Relaxed surfaces of SiRu5Hf4 (P4/mmm)

Miller indices refer to the conventional cell with roughly a = 3.2 Å, c = 15.7 Å. A slab's termination, or an adsorbate's site, needn't be the most stable one. Unless it was free, the lattice is the bulk crystal's, which may come from another functional.

A (001) slab (8 Hf, 10 Ru and 2 Si atoms), relaxed in r2SCAN:
20
Lattice="4.5014 0 0 0 4.5014 0 0 0 30.7626" pbc="T T F"
Si 0 0 7.902
Ru 2.251 0 8.929
Ru 0 2.251 8.929
Hf 2.251 2.251 10.374
Hf 0 0 10.579
Ru 2.251 0 12.148
Ru 0 2.251 12.148
Hf 2.251 2.251 13.719
Hf 0 0 13.774
Ru 2.251 0 15.381
Ru 0 2.251 15.381
Hf 0 0 17.044
Hf 2.251 2.251 16.989
Ru 2.251 0 18.614
Ru 0 2.251 18.614
Hf 2.251 2.251 20.184
Hf 0 0 20.389
Ru 2.251 0 21.834
Ru 0 2.251 21.834
Si 2.251 2.251 22.861

A (001) slab with Hf2 beyond the crystal's formula (10 Hf, 10 Ru and 2 Si atoms), relaxed in r2SCAN:
22
Lattice="4.5014 0 0 0 4.5014 0 0 0 30.7626" pbc="T T F"
Hf 0 0 7.252
Si 2.251 2.251 7.433
Ru 2.251 0 8.791
Ru 0 2.251 8.791
Hf 0 0 10.503
Hf 2.251 2.251 10.474
Ru 2.251 0 12.108
Ru 0 2.251 12.108
Hf 2.251 2.251 13.75
Hf 0 0 13.754
Ru 2.251 0 15.381
Ru 0 2.251 15.381
Hf 0 0 17.008
Hf 2.251 2.251 17.013
Ru 2.251 0 18.655
Ru 0 2.251 18.655
Hf 0 0 20.259
Hf 2.251 2.251 20.289
Ru 2.251 0 21.972
Ru 0 2.251 21.972
Si 2.251 2.251 23.329
Hf 0 0 23.511

A (001) slab with Hf2RuSi beyond the crystal's formula (14 Hf, 16 Ru and 4 Si atoms), relaxed in r2SCAN:
34
Lattice="4.5014 0 0 0 4.5014 0 0 0 40.5299" pbc="T T F"
Hf 2.251 2.251 7.515
Si 0 0 7.696
Ru 2.251 0 9.053
Ru 0 2.251 9.053
Hf 0 0 10.733
Hf 2.251 2.251 10.762
Ru 2.251 0 12.37
Ru 0 2.251 12.37
Hf 0 0 14.004
Hf 2.251 2.251 14.004
Ru 2.251 0 15.641
Ru 0 2.251 15.641
Hf 0 0 17.268
Hf 2.251 2.251 17.263
Ru 2.251 0 18.892
Ru 0 2.251 18.892
Si 0 0 20.265
Si 2.251 2.251 20.265
Ru 2.251 0 21.638
Ru 0 2.251 21.638
Hf 0 0 23.262
Hf 2.251 2.251 23.267
Ru 2.251 0 24.889
Ru 0 2.251 24.889
Hf 0 0 26.526
Hf 2.251 2.251 26.526
Ru 2.251 0 28.16
Ru 0 2.251 28.16
Hf 0 0 29.797
Hf 2.251 2.251 29.768
Ru 2.251 0 31.477
Ru 0 2.251 31.477
Si 0 0 32.834
Hf 2.251 2.251 33.015
